Relaxed structures from a DFT study of the step N-H* + HfCl4 → N-HfCl3* + HCl on α-cristobalite SiO2(101) with 4.9 NH2 per nm²

They can include metastable forms, forms that only their symmetry keeps from distorting, and reference structures, such as a clean host or a free molecule. Many lattices were held, and may come from another functional. Learned potentials proposed many of the starting structures, and made any amorphous part.

A slab (24 H, 8 N, 56 O and 32 Si atoms), relaxed in r2SCAN+rVV10 with the first 40 atoms held:
120
Lattice="12.8567 0 0 -2.0524 12.6918 0 0 0 19" pbc="T T F"
H 7.08 2.814 4.75
H 3.353 5.987 4.75
H -0.375 9.16 4.75
H 8.755 12.333 4.75
H 1.73 0.184 5.224
H 10.859 3.357 5.224
H 7.132 6.53 5.224
H 3.405 9.703 5.224
O 5.86 1.102 6.082
Si 6.589 2.542 6.105
O 2.133 4.275 6.082
Si 2.862 5.715 6.105
O 11.262 7.448 6.082
Si -0.866 8.888 6.105
O 7.535 10.621 6.082
Si 8.264 12.061 6.105
O 9.267 0.518 6.524
O 5.539 3.691 6.524
O 1.812 6.864 6.524
O 10.941 10.037 6.524
Si 2.254 0.295 6.593
O 0 2.816 6.648
Si 11.383 3.467 6.593
O 9.129 5.989 6.648
Si 7.656 6.64 6.593
O 5.402 9.162 6.648
Si 3.929 9.813 6.593
O 1.675 12.335 6.648
O 2.383 1.84 7.04
O 11.512 5.013 7.04
O 7.785 8.186 7.04
O 4.058 11.358 7.04
Si 5.232 0.017 7.095
Si 1.505 3.19 7.095
Si 10.634 6.363 7.095
Si 6.907 9.536 7.095
O 7.806 2.577 7.164
O 4.078 5.75 7.164
O 0.351 8.923 7.164
O 9.481 12.096 7.164
Si 9.103 1.719 7.602
O 10.409 2.673 7.618
Si 5.376 4.892 7.602
O 6.682 5.846 7.618
Si 1.649 8.065 7.602
O 2.955 9.019 7.618
Si 10.778 11.238 7.602
O -0.773 12.192 7.618
O 5.268 0.654 8.574
O 1.541 3.827 8.574
O 10.67 7 8.574
O 6.943 10.173 8.574
O 8.896 1.153 9.103
O 5.169 4.326 9.103
O 1.442 7.499 9.103
O 10.571 10.672 9.103
Si 4.662 0.421 10.046
Si 0.934 3.594 10.045
Si 10.063 6.767 10.046
Si 6.336 9.94 10.045
O 0.158 2.173 10.073
O 9.287 5.346 10.073
O 5.56 8.519 10.074
O 1.833 11.692 10.074
O 3.636 1.621 10.385
O -0.091 4.794 10.385
O 9.038 7.967 10.385
O 5.311 11.14 10.385
Si 9.462 1.322 10.61
Si 5.734 4.495 10.61
Si 2.007 7.668 10.61
Si -1.72 10.842 10.61
O 10.936 0.678 10.732
O 7.208 3.851 10.732
O 3.481 7.024 10.732
O -0.246 10.198 10.732
O 5.859 0.446 11.132
Si 12.457 1.085 11.136
O 9.572 2.875 11.053
O 2.13 3.618 11.132
Si 8.729 4.258 11.136
O 5.845 6.048 11.053
O 11.26 6.791 11.132
Si 5.002 7.431 11.136
O 2.118 9.221 11.054
O 7.533 9.964 11.132
Si 1.275 10.604 11.136
O -1.61 12.394 11.054
Si 3.436 2.746 11.542
Si -0.291 5.919 11.542
Si 8.838 9.092 11.542
Si 5.111 12.265 11.542
O 8.47 0.532 11.622
O 4.743 3.705 11.622
O 1.016 6.877 11.622
O 10.145 10.051 11.622
N -0.185 1.749 12.695
N 8.945 4.922 12.695
N 5.218 8.094 12.695
N 1.491 11.267 12.695
H -0.371 2.744 12.815
H 8.759 5.916 12.815
H 5.035 9.089 12.815
H 1.306 12.262 12.815
N 3.18 1.997 13.053
N -0.547 5.17 13.053
N 8.583 8.343 13.053
N 4.855 11.516 13.053
H 2.203 1.901 13.315
H 11.333 5.072 13.313
H 7.605 8.248 13.314
H 3.877 11.421 13.314
H 12.305 1.233 13.483
H 8.577 4.406 13.483
H 4.849 7.58 13.483
H 1.122 10.752 13.483
H 3.747 2.281 13.838
H 0.018 5.456 13.838
H 9.148 8.629 13.838
H 5.42 11.801 13.838

A slab (24 H, 8 N, 56 O and 32 Si atoms), relaxed in rev-vdW-DF2 with the first 40 atoms held:
120
Lattice="12.8567 0 0 -2.0524 12.6918 0 0 0 19" pbc="T T F"
H 7.08 2.814 4.75
H 3.353 5.987 4.75
H -0.375 9.16 4.75
H 8.755 12.333 4.75
H 1.73 0.184 5.224
H 10.859 3.357 5.224
H 7.132 6.53 5.224
H 3.405 9.703 5.224
O 5.86 1.102 6.082
Si 6.589 2.542 6.105
O 2.133 4.275 6.082
Si 2.862 5.715 6.105
O 11.262 7.448 6.082
Si -0.866 8.888 6.105
O 7.535 10.621 6.082
Si 8.264 12.061 6.105
O 9.267 0.518 6.524
O 5.539 3.691 6.524
O 1.812 6.864 6.524
O 10.941 10.037 6.524
Si 2.254 0.295 6.593
O 0 2.816 6.648
Si 11.383 3.467 6.593
O 9.129 5.989 6.648
Si 7.656 6.64 6.593
O 5.402 9.162 6.648
Si 3.929 9.813 6.593
O 1.675 12.335 6.648
O 2.383 1.84 7.04
O 11.512 5.013 7.04
O 7.785 8.186 7.04
O 4.058 11.358 7.04
Si 5.232 0.017 7.095
Si 1.505 3.19 7.095
Si 10.634 6.363 7.095
Si 6.907 9.536 7.095
O 7.806 2.577 7.164
O 4.078 5.75 7.164
O 0.351 8.923 7.164
O 9.481 12.096 7.164
Si 9.104 1.715 7.624
O 10.419 2.674 7.65
Si 5.377 4.888 7.624
O 6.691 5.847 7.649
Si 1.65 8.061 7.624
O 2.964 9.02 7.649
Si 10.779 11.234 7.624
O -0.763 12.193 7.649
O 5.272 0.665 8.586
O 1.545 3.837 8.586
O 10.674 7.01 8.586
O 6.946 10.184 8.586
O 8.884 1.138 9.133
O 5.157 4.311 9.133
O 1.43 7.484 9.133
O 10.559 10.657 9.133
Si 4.652 0.428 10.064
O 0.156 2.163 10.094
Si 0.925 3.601 10.064
O 9.285 5.336 10.094
Si 10.054 6.774 10.064
O 5.558 8.509 10.094
Si 6.327 9.947 10.064
O 1.831 11.682 10.094
O 3.604 1.629 10.395
O -0.123 4.802 10.395
O 9.006 7.974 10.395
O 5.279 11.147 10.395
Si 9.47 1.303 10.648
Si 5.743 4.476 10.648
Si 2.015 7.649 10.648
Si -1.712 10.822 10.648
O 10.945 0.628 10.762
O 7.218 3.801 10.762
O 3.49 6.974 10.761
O -0.237 10.147 10.761
O 9.614 2.864 11.1
O 5.887 6.037 11.099
O 2.16 9.21 11.099
O -1.568 12.383 11.1
O 5.844 0.475 11.174
Si 12.467 1.07 11.177
O 2.116 3.647 11.175
Si 8.74 4.243 11.177
O 11.246 6.82 11.175
Si 5.013 7.416 11.177
O 7.519 9.993 11.174
Si 1.286 10.589 11.177
Si 3.418 2.744 11.582
Si -0.309 5.917 11.582
Si 8.82 9.09 11.582
Si 5.093 12.263 11.582
O 8.472 0.523 11.682
O 4.744 3.696 11.682
O 1.017 6.869 11.682
O 10.146 10.042 11.682
N -0.184 1.742 12.747
N 8.946 4.915 12.747
N 5.22 8.086 12.747
N 1.492 11.259 12.747
H -0.393 2.742 12.867
H 8.738 5.915 12.867
H 5.019 9.088 12.867
H 1.289 12.261 12.868
N 3.147 1.967 13.09
N -0.58 5.139 13.09
N 8.549 8.313 13.09
N 4.82 11.486 13.09
H 2.154 1.876 13.336
H 11.284 5.046 13.335
H 7.556 8.223 13.336
H 3.828 11.399 13.337
H 12.296 1.212 13.533
H 8.568 4.385 13.533
H 4.837 7.559 13.533
H 1.111 10.731 13.533
H 3.703 2.262 13.89
H -0.025 5.437 13.891
H 9.105 8.609 13.89
H 5.378 11.78 13.89

A slab (24 H, 8 N, 56 O and 32 Si atoms), relaxed in PBEsol with the first 40 atoms held:
120
Lattice="12.8567 0 0 -2.0524 12.6918 0 0 0 19" pbc="T T F"
H 7.08 2.814 4.75
H 3.353 5.987 4.75
H -0.375 9.16 4.75
H 8.755 12.333 4.75
H 1.73 0.184 5.224
H 10.859 3.357 5.224
H 7.132 6.53 5.224
H 3.405 9.703 5.224
O 5.86 1.102 6.082
Si 6.589 2.542 6.105
O 2.133 4.275 6.082
Si 2.862 5.715 6.105
O 11.262 7.448 6.082
Si -0.866 8.888 6.105
O 7.535 10.621 6.082
Si 8.264 12.061 6.105
O 9.267 0.518 6.524
O 5.539 3.691 6.524
O 1.812 6.864 6.524
O 10.941 10.037 6.524
Si 2.254 0.295 6.593
O 0 2.816 6.648
Si 11.383 3.467 6.593
O 9.129 5.989 6.648
Si 7.656 6.64 6.593
O 5.402 9.162 6.648
Si 3.929 9.813 6.593
O 1.675 12.335 6.648
O 2.383 1.84 7.04
O 11.512 5.013 7.04
O 7.785 8.186 7.04
O 4.058 11.358 7.04
Si 5.232 0.017 7.095
Si 1.505 3.19 7.095
Si 10.634 6.363 7.095
Si 6.907 9.536 7.095
O 7.806 2.577 7.164
O 4.078 5.75 7.164
O 0.351 8.923 7.164
O 9.481 12.096 7.164
Si 9.106 1.718 7.621
O 10.417 2.674 7.637
Si 5.379 4.891 7.621
O 6.689 5.847 7.637
Si 1.652 8.064 7.621
O 2.962 9.02 7.637
Si 10.781 11.237 7.621
O -0.765 12.193 7.637
O 5.267 0.651 8.585
O 1.539 3.824 8.585
O 10.669 6.997 8.585
O 6.942 10.17 8.585
O 8.9 1.169 9.139
O 5.172 4.342 9.14
O 1.445 7.515 9.14
O 10.575 10.688 9.14
Si 4.641 0.429 10.059
O 0.127 2.179 10.103
Si 0.914 3.602 10.059
O 9.257 5.353 10.103
Si 10.043 6.775 10.059
O 5.53 8.525 10.103
Si 6.316 9.948 10.059
O 1.802 11.698 10.103
O 3.612 1.644 10.371
O -0.116 4.817 10.371
O 9.014 7.991 10.371
O 5.287 11.164 10.371
Si 9.436 1.34 10.669
Si 5.709 4.513 10.669
Si 1.982 7.686 10.669
Si -1.745 10.859 10.669
O 10.912 0.69 10.83
O 7.185 3.863 10.83
O 3.458 7.036 10.83
O -0.27 10.209 10.83
O 9.553 2.894 11.134
O 5.825 6.067 11.135
O 2.098 9.24 11.135
O -1.629 12.413 11.134
O 5.831 0.468 11.164
Si 12.441 1.116 11.211
O 2.104 3.641 11.164
Si 8.714 4.289 11.211
O 11.233 6.814 11.163
Si 4.986 7.462 11.211
O 7.506 9.987 11.164
Si 1.259 10.635 11.211
Si 3.404 2.74 11.564
Si -0.324 5.913 11.564
Si 8.806 9.086 11.565
Si 5.079 12.259 11.564
O 8.435 0.539 11.679
O 4.708 3.711 11.679
O 0.981 6.884 11.679
O 10.11 10.057 11.679
N -0.155 1.809 12.76
N 8.974 4.982 12.76
N 5.246 8.157 12.759
N 1.519 11.33 12.759
H -0.333 2.823 12.857
H 8.794 5.996 12.857
H 5.056 9.169 12.858
H 1.332 12.342 12.857
N 3.111 1.929 13.05
N -0.617 5.102 13.05
N 8.513 8.275 13.05
N 4.787 11.448 13.051
H 2.1 1.855 13.248
H 11.228 5.031 13.249
H 7.502 8.199 13.247
H 3.776 11.366 13.245
H 12.31 1.312 13.561
H 8.583 4.484 13.561
H 4.862 7.656 13.561
H 1.133 10.83 13.561
H 3.618 2.256 13.872
H -0.108 5.427 13.872
H 9.019 8.602 13.873
H 5.29 11.778 13.874

A slab (24 H, 8 N, 56 O and 32 Si atoms), relaxed in HSE06-D3(BJ) with the first 40 atoms held:
120
Lattice="12.8567 0 0 -2.0524 12.6918 0 0 0 19" pbc="T T F"
H 7.08 2.814 4.75
H 3.353 5.987 4.75
H -0.375 9.16 4.75
H 8.755 12.333 4.75
H 1.73 0.184 5.224
H 10.859 3.357 5.224
H 7.132 6.53 5.224
H 3.405 9.703 5.224
O 5.86 1.102 6.082
Si 6.589 2.542 6.105
O 2.133 4.275 6.082
Si 2.862 5.715 6.105
O 11.262 7.448 6.082
Si -0.866 8.888 6.105
O 7.535 10.621 6.082
Si 8.264 12.061 6.105
O 9.267 0.518 6.524
O 5.539 3.691 6.524
O 1.812 6.864 6.524
O 10.941 10.037 6.524
Si 2.254 0.295 6.593
O 0 2.816 6.648
Si 11.383 3.467 6.593
O 9.129 5.989 6.648
Si 7.656 6.64 6.593
O 5.402 9.162 6.648
Si 3.929 9.813 6.593
O 1.675 12.335 6.648
O 2.383 1.84 7.04
O 11.512 5.013 7.04
O 7.785 8.186 7.04
O 4.058 11.358 7.04
Si 5.232 0.017 7.095
Si 1.505 3.19 7.095
Si 10.634 6.363 7.095
Si 6.907 9.536 7.095
O 7.806 2.577 7.164
O 4.078 5.75 7.164
O 0.351 8.923 7.164
O 9.481 12.096 7.164
Si 9.102 1.721 7.598
O 10.406 2.671 7.608
Si 5.375 4.894 7.598
O 6.679 5.844 7.608
Si 1.648 8.067 7.598
O 2.951 9.017 7.608
Si 10.777 11.24 7.598
O -0.776 12.19 7.608
O 5.261 0.641 8.573
O 1.534 3.814 8.573
O 10.663 6.987 8.573
O 6.936 10.16 8.573
O 8.894 1.165 9.098
O 5.167 4.338 9.098
O 1.44 7.511 9.097
O 10.569 10.684 9.098
Si 4.658 0.408 10.042
Si 0.931 3.581 10.041
Si 10.06 6.754 10.042
Si 6.333 9.927 10.042
O 0.151 2.168 10.078
O 9.28 5.341 10.078
O 5.553 8.514 10.078
O 1.826 11.687 10.078
O 3.644 1.61 10.386
O -0.083 4.783 10.385
O 9.046 7.955 10.386
O 5.319 11.129 10.386
Si 9.437 1.336 10.609
Si 5.709 4.509 10.609
Si 1.982 7.682 10.608
Si -1.745 10.855 10.609
O 10.911 0.713 10.739
O 7.184 3.886 10.739
O 3.457 7.058 10.738
O -0.27 10.232 10.738
O 5.857 0.426 11.117
Si 12.43 1.098 11.142
O 9.523 2.881 11.064
O 2.13 3.599 11.117
Si 8.703 4.271 11.142
O 5.796 6.054 11.064
O 11.259 6.772 11.117
Si 4.976 7.444 11.142
O 2.068 9.227 11.064
O 7.532 9.945 11.117
Si 1.248 10.617 11.142
O -1.659 12.4 11.064
Si 3.432 2.736 11.533
Si -0.295 5.908 11.532
Si 8.834 9.082 11.533
Si 5.107 12.254 11.533
O 8.456 0.528 11.611
O 4.728 3.701 11.61
O 1.001 6.874 11.61
O 10.13 10.047 11.61
N -0.216 1.758 12.701
N 8.914 4.931 12.701
N 5.186 8.103 12.701
N 1.459 11.275 12.701
H -0.407 2.747 12.827
H 8.723 5.92 12.828
H 4.997 9.093 12.827
H 1.269 12.265 12.828
N 3.168 1.998 13.046
N -0.559 5.169 13.046
N 8.571 8.343 13.046
N 4.843 11.516 13.046
H 2.191 1.909 13.304
H 11.321 5.08 13.302
H 7.594 8.254 13.303
H 3.866 11.428 13.303
H 12.28 1.232 13.483
H 8.553 4.405 13.483
H 4.824 7.579 13.482
H 1.098 10.75 13.483
H 3.734 2.285 13.828
H 0.005 5.459 13.828
H 9.135 8.633 13.828
H 5.407 11.805 13.828

A slab (3 Cl, 23 H, 1 Hf, 8 N, 56 O and 32 Si atoms), relaxed in r2SCAN+rVV10 with the first 40 atoms held:
123
Lattice="12.8567 0 0 -2.0524 12.6918 0 0 0 21" pbc="T T F"
H 7.08 2.814 4.75
H 3.353 5.987 4.75
H -0.375 9.16 4.75
H 8.755 12.333 4.75
H 1.73 0.184 5.224
H 10.859 3.357 5.224
H 7.132 6.53 5.224
H 3.405 9.703 5.224
O 5.86 1.102 6.082
Si 6.589 2.542 6.105
O 2.133 4.275 6.082
Si 2.862 5.715 6.105
O 11.262 7.448 6.082
Si -0.866 8.888 6.105
O 7.535 10.621 6.082
Si 8.264 12.061 6.105
O 9.267 0.518 6.524
O 5.539 3.691 6.524
O 1.812 6.864 6.524
O 10.941 10.037 6.524
Si 2.254 0.295 6.593
O 0 2.816 6.648
Si 11.383 3.467 6.593
O 9.129 5.989 6.648
Si 7.656 6.64 6.593
O 5.402 9.162 6.648
Si 3.929 9.813 6.593
O 1.675 12.335 6.648
O 2.383 1.84 7.04
O 11.512 5.013 7.04
O 7.785 8.186 7.04
O 4.058 11.358 7.04
Si 5.232 0.017 7.095
Si 1.505 3.19 7.095
Si 10.634 6.363 7.095
Si 6.907 9.536 7.095
O 7.806 2.577 7.164
O 4.078 5.75 7.164
O 0.351 8.923 7.164
O 9.481 12.096 7.164
Si 9.104 1.718 7.603
O 10.41 2.672 7.615
Si 5.379 4.893 7.599
O 6.681 5.85 7.615
Si 1.65 8.066 7.602
O 2.953 9.021 7.616
Si 10.777 11.24 7.594
O -0.772 12.19 7.617
O 5.24 0.634 8.589
O 1.52 3.824 8.585
O 10.701 7.005 8.57
O 6.937 10.147 8.59
O 8.905 1.136 9.097
O 5.195 4.305 9.089
O 1.455 7.496 9.102
O 10.537 10.663 9.08
O 9.255 5.309 9.961
Si 10.002 6.733 9.987
Si 4.649 0.401 10.071
O 0.202 2.107 10.055
Si 0.911 3.558 10.054
O 5.461 8.568 10.093
Si 6.315 9.942 10.063
O 1.804 11.684 10.112
O 8.976 7.936 10.299
O 3.639 1.606 10.449
O -0.158 4.729 10.413
O 5.352 11.189 10.401
Si 9.452 1.35 10.607
Si 5.73 4.521 10.603
Si 1.985 7.665 10.624
Si -1.734 10.827 10.577
O -0.27 10.161 10.653
O 10.916 0.689 10.775
O 7.191 3.868 10.804
O 3.446 7.014 10.805
O 9.585 2.912 10.978
O 5.846 6.085 10.982
O -1.608 12.375 11.021
Si 12.445 1.062 11.139
Si 8.731 4.288 11.12
O 11.142 6.747 11.148
O 2.095 9.213 11.076
Si 1.222 10.575 11.143
O 5.84 0.431 11.161
O 2.09 3.625 11.163
Si 4.98 7.442 11.159
O 7.511 9.905 11.162
Si -0.358 5.915 11.497
Si 8.847 9.045 11.47
O 8.45 0.597 11.632
Si 3.418 2.773 11.55
O 4.688 3.778 11.589
O 0.927 6.879 11.577
O 10.118 10.03 11.568
Si 5.121 12.293 11.573
N 8.95 5.011 12.638
N 12.537 1.792 12.681
N 5.284 8.049 12.713
N 1.331 11.199 12.73
H 5.102 9.027 12.916
H 0.836 12.071 12.888
H 11.989 4.224 13.029
N -0.761 5.242 13.047
N 8.739 8.176 12.976
H 0.612 1.834 13.084
N 3.128 2.043 13.073
H 7.78 7.833 13.095
N 4.892 11.552 13.085
H 8.329 4.557 13.316
H 3.869 1.429 13.394
H 11.881 1.482 13.385
H 3.934 11.432 13.391
H 5.129 7.475 13.53
H 1.084 10.551 13.47
H 2.905 2.677 13.831
H -0.117 5.462 13.8
H 8.902 8.791 13.772
Hf 10.02 6.222 13.92
H 5.5 11.783 13.855
Cl -1.25 8.037 14.218
Cl 8.232 6.678 15.473
Cl 10.7 4.605 15.566

A slab (3 Cl, 23 H, 1 Hf, 8 N, 56 O and 32 Si atoms), relaxed in rev-vdW-DF2 with the first 40 atoms held:
123
Lattice="12.8567 0 0 -2.0524 12.6918 0 0 0 21" pbc="T T F"
H 7.08 2.814 4.75
H 3.353 5.987 4.75
H -0.375 9.16 4.75
H 8.755 12.333 4.75
H 1.73 0.184 5.224
H 10.859 3.357 5.224
H 7.132 6.53 5.224
H 3.405 9.703 5.224
O 5.86 1.102 6.082
Si 6.589 2.542 6.105
O 2.133 4.275 6.082
Si 2.862 5.715 6.105
O 11.262 7.448 6.082
Si -0.866 8.888 6.105
O 7.535 10.621 6.082
Si 8.264 12.061 6.105
O 9.267 0.518 6.524
O 5.539 3.691 6.524
O 1.812 6.864 6.524
O 10.941 10.037 6.524
Si 2.254 0.295 6.593
O 0 2.816 6.648
Si 11.383 3.467 6.593
O 9.129 5.989 6.648
Si 7.656 6.64 6.593
O 5.402 9.162 6.648
Si 3.929 9.813 6.593
O 1.675 12.335 6.648
O 2.383 1.84 7.04
O 11.512 5.013 7.04
O 7.785 8.186 7.04
O 4.058 11.358 7.04
Si 5.232 0.017 7.095
Si 1.505 3.19 7.095
Si 10.634 6.363 7.095
Si 6.907 9.536 7.095
O 7.806 2.577 7.164
O 4.078 5.75 7.164
O 0.351 8.923 7.164
O 9.481 12.096 7.164
Si 9.105 1.713 7.625
O 10.419 2.673 7.649
Si 5.38 4.888 7.62
O 6.691 5.85 7.648
Si 1.652 8.062 7.623
O 2.963 9.022 7.649
Si 10.778 11.235 7.616
O -0.762 12.19 7.65
O 5.244 0.647 8.601
O 1.527 3.832 8.597
O 10.7 7.016 8.582
O 6.943 10.159 8.601
O 8.891 1.117 9.125
O 5.178 4.286 9.116
O 1.442 7.476 9.129
O 10.523 10.646 9.108
O 9.263 5.286 9.978
Si 9.996 6.731 10.01
Si 4.644 0.403 10.09
O 0.206 2.088 10.068
Si 0.905 3.557 10.072
O 5.468 8.548 10.105
Si 6.311 9.943 10.081
O 1.811 11.665 10.126
O 8.944 7.928 10.33
O -0.188 4.726 10.424
O 5.318 11.185 10.414
O 3.603 1.6 10.469
Si 9.464 1.322 10.642
Si 5.744 4.494 10.634
Si -1.72 10.801 10.609
Si 2 7.637 10.656
O -0.254 10.103 10.666
O 10.93 0.628 10.794
O 7.205 3.805 10.815
O 3.464 6.956 10.821
O 9.634 2.891 11.023
O 5.898 6.065 11.025
O 2.144 9.193 11.118
O -1.556 12.356 11.063
O 5.83 0.457 11.204
Si 12.46 1.038 11.173
O 2.079 3.647 11.206
Si 8.744 4.263 11.155
O 11.134 6.767 11.191
Si 4.999 7.419 11.191
O 7.503 9.931 11.204
Si 1.238 10.551 11.174
Si -0.368 5.905 11.537
Si 8.835 9.04 11.518
Si 3.404 2.768 11.593
O 4.697 3.763 11.647
O 0.938 6.862 11.634
O 10.13 10.015 11.625
Si 5.106 12.283 11.613
O 8.459 0.576 11.691
N 12.537 1.778 12.725
N 8.934 4.995 12.683
N 5.291 8.039 12.756
N 1.332 11.179 12.774
H 0.815 12.051 12.929
N 8.712 8.173 13.039
H 5.077 9.022 12.956
H 0.618 1.802 13.141
N 3.098 2.032 13.124
H 11.973 4.189 13.064
N -0.782 5.218 13.092
N 4.856 11.515 13.123
H 7.737 7.846 13.158
H 11.862 1.461 13.424
H 8.285 4.546 13.352
H 3.88 11.407 13.411
H 3.847 1.414 13.451
H 1.079 10.517 13.512
H 5.123 7.455 13.575
H -0.126 5.435 13.849
H 8.89 8.801 13.834
H 2.882 2.681 13.885
H 5.452 11.762 13.911
Hf 9.997 6.207 13.985
Cl -1.263 8.019 14.291
Cl 8.194 6.65 15.534
Cl 10.687 4.591 15.636

A slab (3 Cl, 23 H, 1 Hf, 8 N, 56 O and 32 Si atoms), relaxed in PBEsol with the first 40 atoms held:
123
Lattice="12.8567 0 0 -2.0524 12.6918 0 0 0 21" pbc="T T F"
H 7.08 2.814 4.75
H 3.353 5.987 4.75
H -0.375 9.16 4.75
H 8.755 12.333 4.75
H 1.73 0.184 5.224
H 10.859 3.357 5.224
H 7.132 6.53 5.224
H 3.405 9.703 5.224
O 5.86 1.102 6.082
Si 6.589 2.542 6.105
O 2.133 4.275 6.082
Si 2.862 5.715 6.105
O 11.262 7.448 6.082
Si -0.866 8.888 6.105
O 7.535 10.621 6.082
Si 8.264 12.061 6.105
O 9.267 0.518 6.524
O 5.539 3.691 6.524
O 1.812 6.864 6.524
O 10.941 10.037 6.524
Si 2.254 0.295 6.593
O 0 2.816 6.648
Si 11.383 3.467 6.593
O 9.129 5.989 6.648
Si 7.656 6.64 6.593
O 5.402 9.162 6.648
Si 3.929 9.813 6.593
O 1.675 12.335 6.648
O 2.383 1.84 7.04
O 11.512 5.013 7.04
O 7.785 8.186 7.04
O 4.058 11.358 7.04
Si 5.232 0.017 7.095
Si 1.505 3.19 7.095
Si 10.634 6.363 7.095
Si 6.907 9.536 7.095
O 7.806 2.577 7.164
O 4.078 5.75 7.164
O 0.351 8.923 7.164
O 9.481 12.096 7.164
Si 9.107 1.715 7.621
O 10.417 2.673 7.637
Si 5.382 4.892 7.615
O 6.689 5.85 7.636
Si 1.654 8.065 7.618
O 2.961 9.023 7.636
Si 10.78 11.239 7.609
O -0.764 12.191 7.637
O 5.239 0.632 8.601
O 1.517 3.821 8.597
O 10.698 7 8.584
O 6.946 10.139 8.603
O 8.909 1.135 9.127
O 5.188 4.315 9.119
O 1.459 7.501 9.131
O 10.538 10.669 9.107
O 9.257 5.288 9.991
Si 10.002 6.722 10.013
Si 4.65 0.393 10.092
O 0.197 2.094 10.077
Si 0.907 3.553 10.076
O 5.459 8.55 10.112
Si 6.319 9.927 10.082
O 1.803 11.67 10.137
O 8.964 7.927 10.328
O -0.17 4.725 10.44
O 5.345 11.182 10.404
O 3.624 1.596 10.474
Si 5.728 4.521 10.643
Si -1.734 10.826 10.615
Si 9.45 1.34 10.652
Si 1.987 7.662 10.665
O -0.269 10.143 10.699
O 10.918 0.669 10.837
O 7.188 3.846 10.84
O 3.449 6.996 10.86
O 9.593 2.902 11.045
O 5.859 6.082 11.057
O 2.11 9.211 11.14
O -1.591 12.374 11.086
O 5.84 0.435 11.193
Si 12.451 1.066 11.195
O 2.088 3.635 11.194
Si 8.728 4.283 11.173
O 11.14 6.758 11.186
Si 4.985 7.446 11.217
O 7.506 9.904 11.204
Si 1.225 10.575 11.195
Si -0.365 5.905 11.543
Si 8.844 9.031 11.515
Si 3.411 2.764 11.586
O 4.688 3.769 11.641
O 0.928 6.874 11.628
O 10.118 10.027 11.616
Si 5.114 12.267 11.601
O 8.45 0.576 11.687
N -0.282 1.819 12.733
N 8.941 5.015 12.692
N 5.301 8.089 12.763
N 1.346 11.213 12.785
H 5.122 9.088 12.934
H 0.829 12.087 12.933
N 8.741 8.172 13.037
H 0.68 1.85 13.098
N 3.1 2.034 13.116
H 11.99 4.2 13.08
N -0.782 5.232 13.098
N 4.85 11.482 13.098
H 7.764 7.856 13.179
H 3.837 1.393 13.428
H 8.297 4.577 13.373
H 3.861 11.396 13.36
H 11.944 1.485 13.464
H 1.088 10.557 13.528
H 5.114 7.532 13.596
H 8.946 8.799 13.827
H 2.92 2.69 13.881
H -0.141 5.473 13.862
H 5.421 11.747 13.9
Hf 10.01 6.222 13.974
Cl -1.256 8.015 14.293
Cl 8.225 6.673 15.521
Cl 10.695 4.63 15.63

A slab (3 Cl, 23 H, 1 Hf, 8 N, 56 O and 32 Si atoms), relaxed in HSE06-D3(BJ) with the first 40 atoms held:
123
Lattice="12.8567 0 0 -2.0524 12.6918 0 0 0 21" pbc="T T F"
H 7.08 2.814 4.75
H 3.353 5.987 4.75
H -0.375 9.16 4.75
H 8.755 12.333 4.75
H 1.73 0.184 5.224
H 10.859 3.357 5.224
H 7.132 6.53 5.224
H 3.405 9.703 5.224
O 5.86 1.102 6.082
Si 6.589 2.542 6.105
O 2.133 4.275 6.082
Si 2.862 5.715 6.105
O 11.262 7.448 6.082
Si -0.866 8.888 6.105
O 7.535 10.621 6.082
Si 8.264 12.061 6.105
O 9.267 0.518 6.524
O 5.539 3.691 6.524
O 1.812 6.864 6.524
O 10.941 10.037 6.524
Si 2.254 0.295 6.593
O 0 2.816 6.648
Si 11.383 3.467 6.593
O 9.129 5.989 6.648
Si 7.656 6.64 6.593
O 5.402 9.162 6.648
Si 3.929 9.813 6.593
O 1.675 12.335 6.648
O 2.383 1.84 7.04
O 11.512 5.013 7.04
O 7.785 8.186 7.04
O 4.058 11.358 7.04
Si 5.232 0.017 7.095
Si 1.505 3.19 7.095
Si 10.634 6.363 7.095
Si 6.907 9.536 7.095
O 7.806 2.577 7.164
O 4.078 5.75 7.164
O 0.351 8.923 7.164
O 9.481 12.096 7.164
Si 9.103 1.719 7.599
O 10.406 2.67 7.606
Si 5.378 4.894 7.595
O 6.678 5.847 7.606
Si 1.648 8.067 7.597
O 2.95 9.019 7.607
Si 10.777 11.241 7.59
O -0.775 12.189 7.607
O 5.232 0.618 8.591
O 1.517 3.814 8.584
O 10.694 7.003 8.564
O 6.932 10.129 8.593
O 8.902 1.144 9.091
O 5.189 4.313 9.083
O 1.448 7.495 9.092
O 10.547 10.67 9.076
O 9.283 5.292 9.962
Si 10.013 6.72 9.981
Si 4.654 0.381 10.073
O 0.204 2.101 10.052
Si 0.917 3.545 10.052
O 5.468 8.539 10.088
Si 6.317 9.91 10.064
O 1.811 11.669 10.128
O 8.983 7.911 10.304
O -0.147 4.71 10.425
O 5.358 11.147 10.423
O 3.646 1.577 10.469
Si 9.437 1.35 10.603
Si 5.72 4.519 10.595
Si 1.971 7.659 10.611
Si -1.747 10.834 10.577
O -0.283 10.186 10.672
O 10.906 0.712 10.764
O 7.187 3.892 10.779
O 3.433 7.021 10.783
O 9.548 2.903 10.996
O 5.811 6.072 11.001
O -1.645 12.377 11.032
O 5.855 0.407 11.143
Si 12.43 1.072 11.136
O 2.105 3.607 11.145
Si 8.721 4.29 11.115
O 11.168 6.748 11.117
O 2.065 9.201 11.066
Si 4.961 7.433 11.156
O 7.513 9.866 11.157
Si 1.215 10.569 11.152
Si 3.423 2.757 11.549
Si -0.356 5.904 11.489
Si 8.852 9.023 11.465
O 8.454 0.567 11.617
O 4.7 3.747 11.576
O 0.932 6.86 11.568
O 10.11 10.02 11.553
Si 5.125 12.268 11.571
N 8.923 5.019 12.629
N 12.524 1.804 12.675
N 5.24 8.041 12.712
N 1.342 11.165 12.747
H 5.052 9.015 12.919
H 0.857 12.037 12.925
H 11.98 4.225 13.019
N -0.784 5.242 13.037
N 8.748 8.171 12.981
H 0.593 1.828 13.087
N 3.122 2.062 13.084
H 7.788 7.848 13.114
N 4.875 11.554 13.091
H 8.265 4.596 13.287
H 3.856 1.458 13.431
H 11.85 1.516 13.37
H 3.912 11.44 13.381
H 5.097 7.459 13.522
H 1.095 10.504 13.473
H 2.877 2.711 13.819
H -0.149 5.472 13.793
H 8.938 8.794 13.761
Hf 9.994 6.2 13.923
H 5.473 11.789 13.865
Cl -1.271 8.001 14.257
Cl 10.664 4.563 15.543
Cl 8.195 6.644 15.455
